Relaxed structures: amorphous Si78H22 at 2.319 g/cm³

A learned potential made each cell by melting and quenching, and DFT then relaxed it at 0 K.

A cell of the glass, at a fixed density (H26Si92), relaxed in r2SCAN+rVV10:
118
Lattice="12.3177 0 0 0 12.3177 0 0 0 12.3177" pbc="T T T"
Si 3.445 2.473 0.02
Si 9.808 11.413 0.248
Si 10.108 1.379 0.409
Si 1.739 5.434 0.421
Si 1.602 1.145 0.529
Si 10.904 6.455 0.575
Si 7.731 8.583 0.727
Si 1.765 7.663 0.949
Si 3.795 4.54 1.023
Si 6.475 0.075 1.113
Si 7.757 3.977 1.39
Si 8.116 1.705 1.548
Si 1.893 11.397 1.577
Si 11.966 1.813 1.697
Si 3.793 10.112 1.727
Si 9.72 5.078 1.942
Si 11.96 8.118 1.852
Si 10.567 10.068 2.064
H 3.871 1.812 2.192
Si 0.923 5.254 2.591
Si 3.406 8.004 2.559
Si 11.471 3.824 2.728
H 9.316 9.584 2.718
H 6.174 9.789 2.787
Si 6.997 8.559 2.933
H 4.581 10.774 3.036
Si 6.35 4.711 3.077
Si 5.417 6.843 3.052
Si 3.041 4.713 3.275
Si 5.682 11.949 3.253
H 9.542 7.861 3.403
Si 4.155 1.426 3.61
Si 11.182 0.9 3.698
Si 8.92 1.326 3.668
Si 9.5 6.437 3.801
Si 0.425 7.157 3.801
H 2.954 3.338 3.868
Si 11.534 10.981 3.915
Si 1.459 11.289 3.855
H 7.884 8.891 4.07
H 8.651 2.63 4.342
Si 5.591 2.987 4.537
Si 2.448 7.854 4.691
Si 7.571 12.078 4.722
Si 2.172 0.999 4.822
Si 7.598 5.7 4.817
Si 4.081 6.196 4.825
Si 11.315 3.874 5.039
H 5.866 9.875 4.994
Si 11.272 6.155 5.223
H 3.967 10.638 5.192
Si 0.079 1.912 5.381
Si 2.613 10.04 5.389
H 9.971 3.498 5.55
H 8.105 4.486 5.52
Si 6.872 1.577 5.945
H 1.652 4.832 5.908
Si 10.855 10.076 5.876
Si 4.683 4.366 6.148
H 7.93 9.425 6.149
Si 5.787 9.259 6.339
Si 8.662 10.712 6.296
Si 6.956 7.253 6.474
H 4.385 8.737 6.482
Si 11.378 7.921 6.616
H 0.532 8.088 6.916
Si 2.867 0.84 7.033
Si 2.551 4.5 7.065
H 8.286 7.502 7.122
Si 11.162 1.115 7.208
H 9.348 5.262 7.211
Si 8.835 1.983 7.262
Si 5.192 0.882 7.429
Si 1.968 11.027 7.413
Si 11.972 11.246 7.569
Si 8.568 4.204 7.919
Si 6.229 4.404 7.904
Si 3.294 6.563 7.96
Si 5.65 10.972 8.03
H 0.225 5.482 8.223
Si 5.595 6.568 8.236
Si 1.908 2.606 8.305
Si 8.76 11.023 8.649
H 11.293 3.779 8.665
Si 10.656 7.826 8.757
Si 11.987 2.472 8.858
Si 3.618 10.422 8.886
Si 5.297 2.603 9.011
H 3.846 8.974 9.159
Si 10.839 10.108 9.182
Si 8.517 0.948 9.32
Si 12.303 6.308 9.448
Si 6.693 7.943 9.742
Si 2.068 7.199 9.809
Si 6.978 10.246 9.832
H 9.83 1.222 9.948
Si 8.824 7.116 9.91
Si 3.268 3.147 10.079
Si 8.8 4.822 10.148
Si 3.513 5.442 10.143
H 11.811 2.051 10.266
Si 6.781 1.976 10.619
Si 1.44 0.159 10.687
H 10.033 4.283 10.777
Si 3.685 11.662 10.838
Si 2.371 8.804 11.4
Si 11.059 9.923 11.422
H 10.135 2.161 11.476
H 11.76 3.73 11.534
Si 7.055 4.151 11.501
Si 12.185 5.152 11.462
Si 5.108 0.925 11.81
Si 5.179 5.564 11.763
Si 0.928 10.522 11.847
Si 5.89 7.773 11.887
Si 9.664 8.04 11.859
Si 4.474 9.668 11.902
Si 7.579 10.748 12.169

A cell of the glass, at a fixed density (H26Si92), relaxed in r2SCAN+rVV10:
118
Lattice="12.3177 0 0 0 12.3177 0 0 0 12.3177" pbc="T T T"
H 3.764 6.444 0.044
Si 10.586 11.805 0.123
Si 0.401 5.47 0.207
Si 6.182 0.507 0.349
Si 11.741 9.743 0.368
Si 7.966 9.191 0.512
Si 10.844 6.507 1.02
Si 7.435 4.924 1.2
Si 6.667 7.297 1.169
Si 6.938 2.481 1.327
Si 3.986 4.265 1.54
Si 9.753 4.58 1.461
H 1.956 7.927 1.564
Si 2.07 0.285 1.807
Si 0.14 1.542 1.908
Si 1.79 4.81 1.958
Si 3.986 9.774 2.011
Si 10.43 0.445 2.242
Si 5.223 11.734 2.223
Si 8.347 1.3 2.73
Si 5.064 2.656 2.719
Si 12.14 9.581 2.654
Si 8.486 9.841 2.736
Si 1.693 7.133 2.804
Si 5.181 7.955 2.795
Si 1.975 10.494 2.915
Si 3.892 6.054 2.985
Si 11.707 7.315 3.007
Si 3.742 0.92 3.256
Si 0.577 3.377 3.277
Si 7.196 11.697 3.408
Si 10.707 4.043 3.519
Si 10.443 10.854 3.475
Si 7.345 4.702 3.608
H 2.151 7.901 4.014
Si 8.808 2.942 4.215
H 1.493 2.793 4.319
Si 5.405 3.898 4.608
Si 8.106 8.507 4.575
Si 10.799 6.019 4.691
Si 8.537 6.292 4.724
H 12.14 8.894 4.905
H 10.384 11.076 4.948
Si 5.86 8.184 4.969
Si 2.712 10.793 5.133
H 0.121 1.152 5.211
Si 3.693 5.326 5.16
Si 3.2 0.707 5.549
Si 1.378 4.954 5.546
Si 6.552 11.626 5.629
Si 4.848 10.064 5.664
H 11.246 6.118 6.117
H 1.842 10.122 6.138
H 1.037 6.506 6.198
Si 1.083 1.409 6.33
Si 9.655 2.526 6.264
H 10.958 3.252 6.344
Si 11.7 9.139 6.303
Si 5.48 6.374 6.351
Si 9.312 9.1 6.465
Si 5.937 3.006 6.617
H 12.171 10.505 6.618
Si 5.257 0.865 6.741
H 11.196 12.139 6.729
Si 7.736 5.789 6.861
Si 9.9 0.42 7.111
Si 8.263 11.105 7.093
H 0.82 0.369 7.36
Si 0.946 3.519 7.401
Si 7.992 3.546 7.429
Si 0.763 7.545 7.389
Si 4.581 9.37 7.815
H 2.707 11.822 7.87
Si 8.417 7.689 8.085
H 10.539 10.434 8.087
Si 2.934 7.824 8.23
H 2.944 1.43 8.408
Si 4.752 3.9 8.397
Si 4.55 6.187 8.448
H 1.182 10.307 8.449
Si 2.751 2.864 8.767
Si 3.655 11.192 8.817
Si 5.513 0.188 9.019
Si 11.633 4.278 9.039
Si 6.565 8.816 8.982
Si 11.989 6.577 9.202
Si 9.719 0.915 9.339
H 0.878 1.199 9.324
Si 7.304 11.001 9.278
Si 8.016 2.495 9.467
Si 10.662 9.991 9.502
H 2.628 8.334 9.6
H 10.959 1.626 9.792
Si 10.064 7.761 9.773
Si 0.576 10.467 9.805
H 2.877 10.953 10.047
Si 9.465 4.206 10.097
Si 6 6.897 10.134
Si 6.016 3.47 10.331
H 2.483 6.271 10.445
Si 0.887 0.35 10.544
Si 9.181 11.385 10.623
Si 1.211 6.893 10.922
Si 4.898 1.325 10.951
Si 7.493 5.244 10.968
Si 2.47 3.043 11.081
Si 0.263 3.686 11.081
H 4.456 10.502 11.356
Si 1.39 9.151 11.5
Si 4.248 4.45 11.582
Si 2.736 0.852 11.869
Si 11.789 1.627 12.013
Si 4.844 7.456 12.005
Si 9.89 3.03 12.063
Si 9.977 8.215 12.09
Si 3.671 9.457 12.081
H 8.675 2.137 12.207
H 7.345 12.014 12.184

A cell of the glass, at a fixed density (H26Si92), relaxed in r2SCAN+rVV10:
118
Lattice="12.3177 0 0 0 12.3177 0 0 0 12.3177" pbc="T T T"
Si 5.854 1.176 0.146
H 1.133 1.797 0.163
Si 3.721 10.273 0.191
H 7.335 6.234 0.331
H 2.983 0.735 0.405
H 4.925 3.976 0.445
Si 4.246 6.57 0.427
Si 12.167 10.444 0.445
H 7.942 3.844 0.985
Si 1.817 9.342 1.125
Si 0.914 5.576 1.369
Si 6.302 6.268 1.416
Si 5.141 11.632 1.394
Si 6.926 10.15 1.52
Si 0.889 2.028 1.61
Si 2.485 7.199 1.746
Si 10.924 2.42 1.866
Si 10.117 8.105 1.9
H 3.49 3.885 2.022
Si 8.8 11.36 2.033
Si 6.749 2.184 2.106
H 8.217 2.072 2.316
Si 2.042 3.844 2.384
Si 10.889 10.303 2.375
Si 11.481 6.348 2.603
Si 6.401 4.405 2.743
Si 6.542 8.222 2.74
H 4.587 12.173 2.667
H 8.422 0.202 2.877
Si 10.41 4.344 3.061
Si 1.822 10.54 3.1
Si 0.944 0.32 3.21
H 6.138 1.422 3.234
Si 11.068 0.981 3.649
Si 8.636 8.07 3.667
Si 3.32 6.886 3.924
Si 8.315 4.465 4.03
H 8.675 11.096 4.05
Si 4.712 4.928 4.236
Si 4.869 8.584 4.285
Si 12.272 9.733 4.283
H 3.938 3.66 4.44
Si 3.703 10.555 4.419
Si 12.261 7.415 4.528
Si 11.666 3.112 4.609
Si 1.644 3.419 4.617
H 6.712 12.275 4.618
Si 9.058 9.946 4.917
Si 2.014 1.19 5.065
H 5.09 1.2 5.082
Si 8.637 6.397 5.206
Si 9.411 0.912 5.256
Si 4.066 0.229 5.528
Si 8.435 2.999 5.785
Si 1.957 7.436 5.827
Si 2.068 9.762 5.887
Si 7.376 12.251 5.95
Si 10.72 6.751 6.069
Si 11.012 10.396 6.109
Si 5.475 5.09 6.402
Si 5.71 8.629 6.442
Si 7.487 10.073 6.531
Si 10.549 2.912 6.617
Si 1.893 4.372 6.684
Si 6.982 6.746 6.772
Si 10.976 0.368 6.92
Si 3.486 6.022 6.974
Si 0.892 0.876 7.072
H 3.96 2.543 7.148
Si 7.009 1.831 7.197
Si 12.176 5.37 7.151
Si 10.648 8.572 7.499
Si 5.217 3.177 7.627
Si 1.776 11.135 7.745
Si 4.046 11.769 7.754
Si 0.955 7.118 8.132
Si 1.644 2.745 8.37
Si 4.975 9.734 8.377
Si 10.896 4.131 8.543
Si 8.585 9.505 8.462
H 4.557 0.525 8.662
Si 7.878 7.261 8.806
Si 10.155 0.782 9.032
H 2.871 2.266 9.064
Si 2.892 6.391 9.1
Si 8.083 1.753 9.229
Si 9.289 5.533 9.351
Si 0.283 10.439 9.412
Si 10.301 10.849 9.37
Si 11.833 8.231 9.457
Si 5.495 4.005 9.814
H 5.157 5.458 9.815
Si 3.603 8.465 9.754
Si 6.82 10.428 9.802
H 6.812 7.084 9.85
H 2.854 5.183 9.957
Si 0.203 3.52 10.054
Si 7.795 3.894 10.085
H 2.377 9.22 10.184
H 3.684 0.508 10.45
Si 11.65 1.484 10.661
Si 7.156 0.235 10.753
Si 10.634 6.719 10.85
H 1.276 6.396 10.906
Si 0.642 11.929 11.16
Si 0.252 5.459 11.46
Si 10.215 10.121 11.541
Si 2.886 12.179 11.518
H 3.089 2.914 11.632
Si 4.578 2.989 11.711
H 3.793 5.581 11.736
Si 4.881 8.46 11.656
Si 7.079 9.138 11.731
Si 8.811 3.685 12.114
Si 9.186 8.119 12.079
Si 10.01 1.719 12.227
Si 8.941 12.008 12.162
H 9.836 4.766 12.288

A cell of the glass, at a fixed density (H26Si92), relaxed in r2SCAN+rVV10:
118
Lattice="12.3177 0 0 0 12.3177 0 0 0 12.3177" pbc="T T T"
Si 2.635 2.885 0.042
H 9.447 9.688 0.044
Si 3.392 8.792 0.072
H 11.017 12.22 0.345
H 0.353 1.144 0.525
Si 6.749 11.298 0.742
Si 1.433 5.879 0.945
Si 6.679 8.939 0.86
Si 1.319 0.153 1.051
H 1.872 2.155 1.077
Si 8.965 8.836 1.168
Si 4.486 3.396 1.308
Si 4.591 11.96 1.306
Si 9.884 6.719 1.383
Si 0.156 10.51 1.502
H 9.214 0.77 1.742
Si 10.887 3.084 1.678
Si 7.971 5.486 1.831
H 0.245 5.951 1.817
Si 8.624 3.265 1.862
Si 3.611 9.951 2.011
H 11.101 10.813 1.994
H 11.411 1.765 2.094
Si 3.304 5.17 2.179
H 1.786 0.584 2.411
H 11.573 4.184 2.382
Si 8.238 12.153 2.359
H 10.827 6.605 2.523
Si 4.635 1.52 2.657
H 1.091 3.076 2.742
Si 5.257 8.596 2.779
H 7.983 2.57 3.007
H 1.776 6.93 3.027
Si 9.098 10.177 3.063
Si 1.64 9.921 3.176
H 11.558 12.265 3.371
Si 4.594 6.494 3.524
Si 1.992 3.879 3.619
H 11.925 7.787 3.63
Si 6.603 0.811 3.673
Si 6.838 6.024 3.759
H 7.841 9.924 3.824
Si 1.063 7.871 3.94
H 10.265 10.04 3.961
H 11.709 5.452 4.069
H 10.294 2.878 4.232
Si 3.226 2.117 4.433
H 9.039 8.115 4.439
Si 5.207 11.472 4.646
Si 11.791 0.219 4.814
Si 5.996 9.317 4.828
Si 2.825 11.018 4.814
Si 0.47 4.987 4.989
Si 7.699 7.806 5.013
Si 7.58 4.478 5.227
H 9.075 4.678 5.196
H 10.74 6.967 5.325
Si 1.702 0.631 5.372
Si 7.031 2.326 5.352
Si 10.614 2.088 5.472
Si 3.829 6.36 5.749
H 11.441 9.462 5.682
Si 1.554 6.834 5.932
Si 4.839 2.438 6.076
H 8.146 9.601 6.14
Si 11.054 10.806 6.223
Si 12.07 3.543 6.61
Si 4.81 8.344 6.558
Si 5.207 0.217 6.673
Si 2.908 9.658 6.718
Si 10.368 6.83 6.758
Si 8.795 1.719 6.918
Si 3.854 4.335 6.977
Si 8.844 10.544 7.063
Si 8.114 7.036 7.156
Si 7.16 4.983 7.46
Si 7.372 12.306 7.55
Si 1.723 0.34 7.672
Si 1.734 3.806 7.803
Si 1.343 8.27 7.787
Si 10.673 4.846 7.879
Si 3.653 11.438 7.932
Si 12.137 11.464 8.172
Si 8.787 3.586 8.279
Si 11.378 8.21 8.347
Si 10.464 0.802 8.534
Si 5.232 4.791 8.742
Si 5.774 8.749 8.67
Si 9.572 9.58 9.057
Si 1.545 2.014 9.175
Si 7.916 8.004 9.226
Si 1.338 5.289 9.529
Si 6.388 0.44 9.609
Si 11.534 6.224 9.568
Si 2.426 7.275 9.647
Si 4.73 6.953 9.72
Si 5.006 10.777 9.659
Si 5.319 2.634 9.837
Si 11.727 1.943 10.129
Si 0.665 10.665 10.228
Si 9.643 11.638 10.166
Si 3.314 1.732 10.533
Si 8.86 3.875 10.555
Si 8.191 6.16 10.712
Si 3.006 10.315 10.7
Si 11.571 12.255 11.278
Si 7.816 0.185 11.373
Si 1.056 4.347 11.618
Si 10.368 5.904 11.553
H 10.934 8.602 11.562
Si 11.162 3.563 11.721
Si 1.573 7.619 11.824
Si 5.964 3.48 11.902
Si 5.28 7.535 11.912
Si 12.266 9.185 11.863
Si 3.122 12.229 11.909
Si 7.978 2.405 12.152
Si 6.582 5.675 12.307

A cell of the glass, at a fixed density (H26Si93), relaxed in r2SCAN+rVV10:
119
Lattice="12.3618 0 0 0 12.3618 0 0 0 12.3618" pbc="T T T"
Si 11.886 8.814 0.105
Si 0.746 5.231 0.223
Si 10.335 1.575 0.347
Si 5.903 6.333 0.436
Si 4.883 11.191 0.52
Si 3.249 9.303 0.745
Si 9.606 5.679 0.771
Si 3.945 3.234 0.937
H 2.945 0.323 1.094
Si 2.262 1.66 1.135
Si 10.012 7.943 1.199
Si 2.763 5.238 1.336
Si 8.567 9.711 1.308
Si 8.402 0.64 1.375
Si 3.991 7.218 1.402
Si 1.099 9.626 1.633
Si 7.665 2.85 1.699
Si 11.458 4.72 1.735
Si 0.075 11.704 1.713
Si 10.099 11.334 2.072
Si 11.144 2.522 2.352
Si 5.043 0.191 2.492
Si 5.524 2.519 2.503
Si 6.69 6.12 2.643
Si 8.578 4.868 2.707
H 7.348 7.466 2.719
H 4.44 7.327 2.825
Si 0.735 1.316 2.856
H 2.403 11.332 2.931
H 5.942 9.211 3.047
Si 7.139 12.007 3.206
Si 7.336 9.689 3.267
Si 10.625 7.973 3.472
Si 2.425 4.881 3.614
Si 0.477 8.706 3.687
Si 9.223 2.77 3.788
Si 11.082 5.76 3.83
H 3.675 9.034 3.755
Si 3.3 12 3.942
H 11.367 0.57 4.14
H 3.211 6.044 4.107
H 1.348 7.593 4.165
Si 10.657 11.625 4.294
Si 5.506 3.351 4.691
Si 7.89 1.084 4.809
Si 3.234 3.095 4.826
Si 5.916 5.686 4.77
Si 8.721 8.535 4.766
Si 1.884 1.196 4.918
H 0.087 3.423 4.904
Si 0.497 4.867 4.897
Si 3.667 9.949 4.932
Si 9.479 4.705 5.172
Si 12.297 10.286 5.246
H 6.251 8.557 5.27
H 3.314 7.49 5.486
Si 7.962 6.431 5.702
H 2.445 9.636 5.7
H 0.961 11.288 5.653
Si 9.321 12.233 6.045
H 12.171 1.426 6.062
Si 4.221 6.501 6.121
Si 5.489 9.419 6.226
Si 6.473 2.023 6.323
H 6.31 10.649 6.394
H 10.671 6.579 6.643
Si 8.944 10.022 6.582
Si 3.258 4.488 6.654
Si 10.858 1.467 6.823
H 1.708 8.476 6.781
H 3.894 0.306 6.902
H 1.562 0.316 7.015
Si 1.183 5.287 7.064
Si 9.864 3.553 7.219
Si 11.119 9.607 7.15
Si 5.132 0.694 7.649
H 7.921 9.582 7.566
Si 1.136 7.459 7.692
Si 11.212 7.413 7.762
Si 5.279 7.72 7.829
H 2.712 10.683 7.833
Si 7.812 2.839 8.03
Si 7.416 6.772 7.995
H 0.739 2.556 8.219
Si 1.749 11.764 8.206
Si 4.364 4.252 8.602
H 5.844 9.949 8.615
H 9.477 10.615 8.649
Si 0.504 3.922 8.788
Si 12.059 10.898 8.827
Si 10.903 0.579 8.9
Si 6.655 4.722 8.897
Si 5.698 11.34 9.111
Si 10.646 4.261 9.329
Si 4.342 2.088 9.377
Si 8.704 1.208 9.553
H 11.772 1.411 9.792
Si 10.568 6.541 9.844
Si 2.627 0.651 9.938
Si 1.843 7.428 9.856
Si 8.571 7.772 9.862
Si 9.202 10.097 10.02
Si 3.368 5.626 10.189
Si 4.779 7.635 10.153
Si 7.512 11.665 10.45
Si 3.972 11.312 10.682
Si 1.583 3.981 10.837
Si 3.126 9.139 10.783
Si 9.651 2.848 10.898
Si 11.308 10.503 10.978
Si 6.238 4.644 11.218
Si 0.052 6.986 11.232
Si 1.277 1.702 11.432
Si 6.779 7.902 11.358
Si 5.312 2.523 11.474
Si 11.957 0.157 11.983
Si 8.239 4.1 12.147
Si 6.567 0.65 12.189
Si 6.843 10.092 12.157

A cell of the glass, at a fixed density (H26Si92), relaxed in r2SCAN+rVV10:
118
Lattice="12.3177 0 0 0 12.3177 0 0 0 12.3177" pbc="T T T"
Si 0.834 9.368 0.009
Si 2.837 3.441 0.171
Si 10.385 4.631 0.237
Si 6.489 3.741 0.295
Si 10.96 10.13 0.351
Si 6.812 9.867 0.489
Si 7.263 12.165 0.615
Si 0.273 1.158 0.929
Si 0.29 7.163 0.856
Si 2.624 6.636 1.035
Si 2.251 12.28 1.267
Si 8.408 4.5 1.449
Si 5.198 6.659 1.498
Si 10.544 8.116 1.508
Si 10.728 12.214 1.47
Si 1.061 3.208 1.738
Si 4.565 3.206 1.659
Si 3.691 8.614 1.682
Si 12.038 5.059 1.761
H 2.505 5.634 2.132
Si 6.889 8.187 2.121
Si 2.052 10.171 2.246
Si 8.747 6.792 2.274
Si 3.648 1.189 2.636
Si 7.337 0.966 2.688
H 7.978 9.604 2.955
Si 4.772 5.026 3.078
H 11.49 5.322 3.135
H 0.683 7.425 3.178
Si 8.087 3.126 3.264
Si 9.35 0.022 3.378
H 3.058 10.608 3.364
Si 5.144 8.699 3.516
H 9.108 6.583 3.695
Si 5.389 0.356 3.798
Si 1.232 8.667 3.785
H 3.633 5.482 3.9
Si 1.457 3.046 4.038
H 10.585 7.924 3.959
Si 12.29 12.216 3.991
Si 8.605 10.325 4.123
Si 6.685 4.711 4.302
H 7.348 6.036 4.25
H 2.597 3.908 4.444
H 4.832 7.546 4.409
Si 2.064 0.877 4.458
H 9.452 4.983 4.513
H 2.439 8.258 4.568
Si 4.92 10.635 4.727
Si 9.795 3.512 4.799
H 4.618 3.192 4.934
Si 12.142 10.072 4.915
Si 10.164 8.902 5.003
Si 10.53 0.918 5.181
Si 12.016 3.902 5.266
H 0.016 7.28 5.287
Si 5.034 1.881 5.507
H 6.448 4.455 5.741
H 8.68 6.345 5.76
Si 6.977 10.623 5.789
Si 0.36 6.014 5.983
H 3.648 5.371 6.072
H 5.732 7.839 6.348
Si 8.867 7.649 6.448
Si 3.463 10.151 6.463
Si 1.202 10.666 6.621
H 3.633 8.692 6.739
Si 8.745 3.272 6.825
Si 2.457 5.692 6.903
Si 3.343 1.189 6.97
Si 6.795 2.051 6.992
Si 6.826 8.638 6.957
Si 1.063 0.653 7.113
H 5.787 5.892 7.164
Si 12.256 2.705 7.278
Si 9.905 12.169 7.257
H 8.455 4.629 7.388
Si 7.559 12.202 7.4
H 0.029 8.028 7.734
H 2.803 6.849 7.788
H 10.967 4.581 7.947
Si 11.642 5.924 8.052
Si 4.041 11.648 8.105
Si 10.117 1.99 8.206
Si 1.684 3.992 8.339
Si 9.776 7.16 8.433
Si 0.413 9.335 8.357
Si 6.003 5.407 8.545
Si 3.438 2.594 8.822
Si 5.687 3.142 8.752
Si 11.055 10.865 8.9
Si 6.15 9.293 9.118
Si 6.125 11.586 9.122
H 9.877 8.421 9.202
Si 8.199 5.768 9.347
Si 0.406 0.128 9.358
Si 2.475 11.468 9.801
Si 0.756 5.557 9.94
Si 1.892 9.232 10.146
Si 9.558 4.051 10.222
Si 4.578 6.24 10.185
Si 4.18 8.524 10.176
Si 8.906 1.887 10.307
Si 6.65 2.411 10.701
Si 11.75 3.862 10.751
Si 7.762 9.213 10.79
Si 9.69 10.555 10.751
Si 2.642 1.789 10.869
Si 12.156 7.576 10.901
Si 0.287 1.724 10.988
Si 5.788 0.345 11.201
Si 2.705 5.445 11.293
Si 8.006 6.996 11.264
Si 3.651 11.875 11.75
Si 9.308 0.25 11.896
Si 6.066 5.893 11.884
Si 10.191 6.867 11.9
Si 4.587 9.677 12.178
